Relaxed structures: P-3m1 HfS2(0001) on P42/mmc PtS(110)

8 cells of HfS2(0001) on 3 of PtS(110), with [1-100] along [001]; the film is strained by +1.6% and −2.6% in the plane and +0.8% along its normal. The learned potential PET-MAD placed the film on the substrate, for up to three pairs of terminations. DFT then relaxed up to 6 Å on each side of the interface, with the rest of the substrate held and the rest of the film rigid, and the same atoms of each slab alone.

The interface (32 Hf, 54 Pt and 118 S atoms), relaxed in r2SCAN+rVV10:
204
Lattice="0 6.1213 0 -14.7493 0 0 0 0 57.6" pbc="T T F"
Pt -11.448 5.682 7.132
Pt -6.531 5.682 7.132
Pt -1.615 5.682 7.132
S -10.036 1.291 7.199
S -5.12 1.291 7.199
S -0.203 1.291 7.199
S -14.565 4.382 7.208
S -9.649 4.382 7.208
S -4.732 4.382 7.208
Pt -11.001 2.947 8.461
Pt -6.084 2.947 8.461
Pt -1.168 2.947 8.461
Pt -13.614 6.05 8.567
Pt -8.697 6.05 8.567
Pt -3.781 6.05 8.567
S -12.332 1.513 9.739
S -7.416 1.513 9.739
S -2.499 1.513 9.739
S -12.24 4.539 9.756
S -7.323 4.539 9.756
S -2.407 4.539 9.756
Pt -11.043 6.115 10.944
Pt -6.127 6.115 10.944
Pt -1.21 6.115 10.944
Pt -13.502 3.052 10.985
Pt -8.586 3.052 10.985
Pt -3.67 3.052 10.985
S -9.833 1.53 12.188
S -4.916 1.53 12.188
S 0 1.53 12.188
S -9.833 4.591 12.188
S -4.916 4.591 12.188
S 0 4.591 12.188
Pt -13.52 0 13.417
Pt -8.604 0 13.417
Pt -3.687 0 13.417
Pt -11.062 3.061 13.417
Pt -6.146 3.061 13.417
Pt -1.229 3.061 13.417
S -12.291 1.53 14.646
S -7.375 1.53 14.646
S -2.458 1.53 14.646
S -12.291 4.591 14.646
S -7.375 4.591 14.646
S -2.458 4.591 14.646
Pt -11.062 0 15.875
Pt -6.146 0 15.875
Pt -1.229 0 15.875
Pt -13.52 3.061 15.875
Pt -8.604 3.061 15.875
Pt -3.687 3.061 15.875
S -9.833 1.53 17.105
S -4.916 1.53 17.105
S 0 1.53 17.105
S -9.833 4.591 17.105
S -4.916 4.591 17.105
S 0 4.591 17.105
Pt -13.52 0 18.334
Pt -8.604 0 18.334
Pt -3.687 0 18.334
Pt -11.062 3.061 18.334
Pt -6.146 3.061 18.334
Pt -1.229 3.061 18.334
S -12.291 1.53 19.563
S -7.375 1.53 19.563
S -2.458 1.53 19.563
S -12.291 4.591 19.563
S -7.375 4.591 19.563
S -2.458 4.591 19.563
Pt -11.062 0 20.792
Pt -6.146 0 20.792
Pt -1.229 0 20.792
Pt -13.52 3.061 20.792
Pt -8.604 3.061 20.792
Pt -3.687 3.061 20.792
S -9.833 1.53 22.021
S -4.916 1.53 22.021
S 0 1.53 22.021
S -9.833 4.591 22.021
S -4.916 4.591 22.021
S 0 4.591 22.021
Pt -13.511 0 23.244
Pt -8.581 0.011 23.244
Pt -1.209 3.046 23.242
Pt -3.647 6.11 23.21
Pt -11.071 3.067 23.261
Pt -6.136 3.067 23.278
S -2.426 4.58 24.439
S -2.452 1.506 24.451
S -12.339 1.553 24.481
S -7.417 1.563 24.504
S -12.302 4.595 24.5
S -7.36 4.616 24.497
Pt -8.732 3.118 25.636
Pt -3.739 3.063 25.582
Pt -1.236 0.003 25.729
Pt -11.092 0.059 25.741
Pt -13.642 3.075 25.668
Pt -6.163 0.06 25.759
S -4.686 4.725 26.815
S -9.899 1.633 26.94
S -4.965 1.63 26.949
S -9.88 4.649 26.937
S -0.194 1.622 26.957
S -14.699 4.625 26.957
Pt -11.124 3.163 28.144
Pt -1.387 3.257 28.121
Pt -5.697 3.335 28.322
S -2.964 1.896 29.598
S -1.237 5.095 29.696
S -13.849 1.838 29.837
S -6.916 1.913 29.848
S -12.126 4.887 29.812
S -5.035 5.152 29.806
S -8.581 4.96 30.001
S -10.37 1.906 30.053
Hf -4.871 2.946 31.027
Hf -1.104 2.901 30.981
Hf -14.044 5.936 31.239
Hf -3.028 5.994 31.234
Hf -12.242 2.86 31.429
Hf -10.394 5.94 31.425
Hf -6.764 6.005 31.425
Hf -8.574 2.967 31.523
S -2.986 3.881 32.501
S -1.177 0.875 32.568
S -4.806 0.962 32.63
S -14.178 3.889 32.673
S -6.576 3.906 32.746
S -12.316 0.752 32.817
S -8.557 0.86 32.883
S -10.442 3.913 32.913
S -14.079 1.807 35.755
S -10.391 1.807 35.755
S -6.704 1.807 35.755
S -3.017 1.807 35.755
S -12.235 4.868 35.755
S -8.547 4.868 35.755
S -4.86 4.868 35.755
S -1.173 4.868 35.755
Hf -12.235 2.807 37.201
Hf -8.547 2.807 37.201
Hf -4.86 2.807 37.201
Hf -1.173 2.807 37.201
Hf -14.078 5.867 37.201
Hf -10.391 5.867 37.201
Hf -6.704 5.867 37.201
Hf -3.016 5.867 37.201
S -12.235 0.746 38.647
S -8.547 0.746 38.647
S -4.86 0.746 38.647
S -1.173 0.746 38.647
S -14.079 3.807 38.647
S -10.391 3.807 38.647
S -6.704 3.807 38.647
S -3.017 3.807 38.647
S -14.079 1.807 41.686
S -10.391 1.807 41.686
S -6.704 1.807 41.686
S -3.017 1.807 41.686
S -12.235 4.868 41.686
S -8.547 4.868 41.686
S -4.86 4.868 41.686
S -1.173 4.868 41.686
Hf -12.235 2.807 43.132
Hf -8.547 2.807 43.132
Hf -4.86 2.807 43.132
Hf -1.173 2.807 43.132
Hf -14.078 5.867 43.132
Hf -10.391 5.867 43.132
Hf -6.704 5.867 43.132
Hf -3.016 5.867 43.132
S -12.235 0.746 44.578
S -8.547 0.746 44.578
S -4.86 0.746 44.578
S -1.173 0.746 44.578
S -14.079 3.807 44.578
S -10.391 3.807 44.578
S -6.704 3.807 44.578
S -3.017 3.807 44.578
S -14.083 1.732 47.589
S -10.396 1.732 47.589
S -6.708 1.732 47.589
S -3.021 1.732 47.589
S -12.24 4.792 47.589
S -8.552 4.792 47.589
S -4.865 4.792 47.589
S -1.177 4.792 47.589
Hf -12.241 2.724 49.032
Hf -8.554 2.724 49.032
Hf -4.866 2.724 49.032
Hf -1.179 2.724 49.032
Hf -14.085 5.785 49.032
Hf -10.397 5.785 49.032
Hf -6.71 5.785 49.032
Hf -3.022 5.785 49.032
S -12.237 0.668 50.478
S -8.55 0.668 50.478
S -4.862 0.668 50.478
S -1.175 0.668 50.478
S -14.081 3.729 50.478
S -10.393 3.729 50.478
S -6.706 3.729 50.478
S -3.019 3.729 50.478

The strained slab of P-3m1 HfS2(0001) alone (32 Hf and 64 S atoms), relaxed in r2SCAN+rVV10:
96
Lattice="0 6.1213 0 -14.7493 0 0 0 0 34.56" pbc="T T F"
S -14.074 1.862 6.975
S -10.383 1.862 6.974
S -6.695 1.863 6.976
S -3.009 1.863 6.977
S -12.228 4.924 6.975
S -8.539 4.922 6.975
S -4.852 4.922 6.976
S -1.166 4.921 6.977
Hf -12.225 2.86 8.415
Hf -8.537 2.859 8.42
Hf -4.85 2.859 8.423
Hf -1.163 2.861 8.425
Hf -14.069 5.921 8.42
Hf -10.382 5.92 8.421
Hf -6.694 5.92 8.42
Hf -3.006 5.921 8.418
S -12.227 0.798 9.862
S -8.541 0.798 9.863
S -4.853 0.797 9.863
S -1.166 0.796 9.863
S -14.07 3.858 9.862
S -10.385 3.857 9.861
S -6.697 3.859 9.863
S -3.01 3.859 9.864
S -14.07 1.766 12.864
S -10.382 1.766 12.864
S -6.695 1.766 12.864
S -3.008 1.766 12.864
S -12.226 4.827 12.864
S -8.539 4.827 12.864
S -4.851 4.827 12.864
S -1.164 4.827 12.864
Hf -12.226 2.766 14.31
Hf -8.539 2.766 14.31
Hf -4.851 2.766 14.31
Hf -1.164 2.766 14.31
Hf -14.07 5.827 14.31
Hf -10.382 5.827 14.31
Hf -6.695 5.827 14.31
Hf -3.008 5.827 14.31
S -12.226 0.706 15.756
S -8.539 0.706 15.756
S -4.851 0.706 15.756
S -1.164 0.706 15.756
S -14.07 3.767 15.756
S -10.382 3.767 15.756
S -6.695 3.767 15.756
S -3.008 3.767 15.756
S -14.07 1.766 18.795
S -10.382 1.766 18.795
S -6.695 1.766 18.795
S -3.008 1.766 18.795
S -12.226 4.827 18.795
S -8.539 4.827 18.795
S -4.851 4.827 18.795
S -1.164 4.827 18.795
Hf -12.226 2.766 20.241
Hf -8.539 2.766 20.241
Hf -4.851 2.766 20.241
Hf -1.164 2.766 20.241
Hf -14.07 5.827 20.241
Hf -10.382 5.827 20.241
Hf -6.695 5.827 20.241
Hf -3.008 5.827 20.241
S -12.226 0.706 21.687
S -8.539 0.706 21.687
S -4.851 0.706 21.687
S -1.164 0.706 21.687
S -14.07 3.767 21.687
S -10.382 3.767 21.687
S -6.695 3.767 21.687
S -3.008 3.767 21.687
S -14.074 1.691 24.698
S -10.387 1.691 24.698
S -6.7 1.691 24.698
S -3.012 1.691 24.698
S -12.231 4.752 24.698
S -8.543 4.752 24.698
S -4.856 4.752 24.698
S -1.169 4.752 24.698
Hf -12.232 2.684 26.141
Hf -8.545 2.684 26.141
Hf -4.857 2.684 26.141
Hf -1.17 2.684 26.141
Hf -14.076 5.744 26.141
Hf -10.388 5.744 26.141
Hf -6.701 5.744 26.141
Hf -3.014 5.744 26.141
S -12.228 0.627 27.586
S -8.541 0.627 27.586
S -4.854 0.627 27.586
S -1.166 0.627 27.586
S -14.072 3.688 27.586
S -10.384 3.688 27.586
S -6.697 3.688 27.586
S -3.01 3.688 27.586
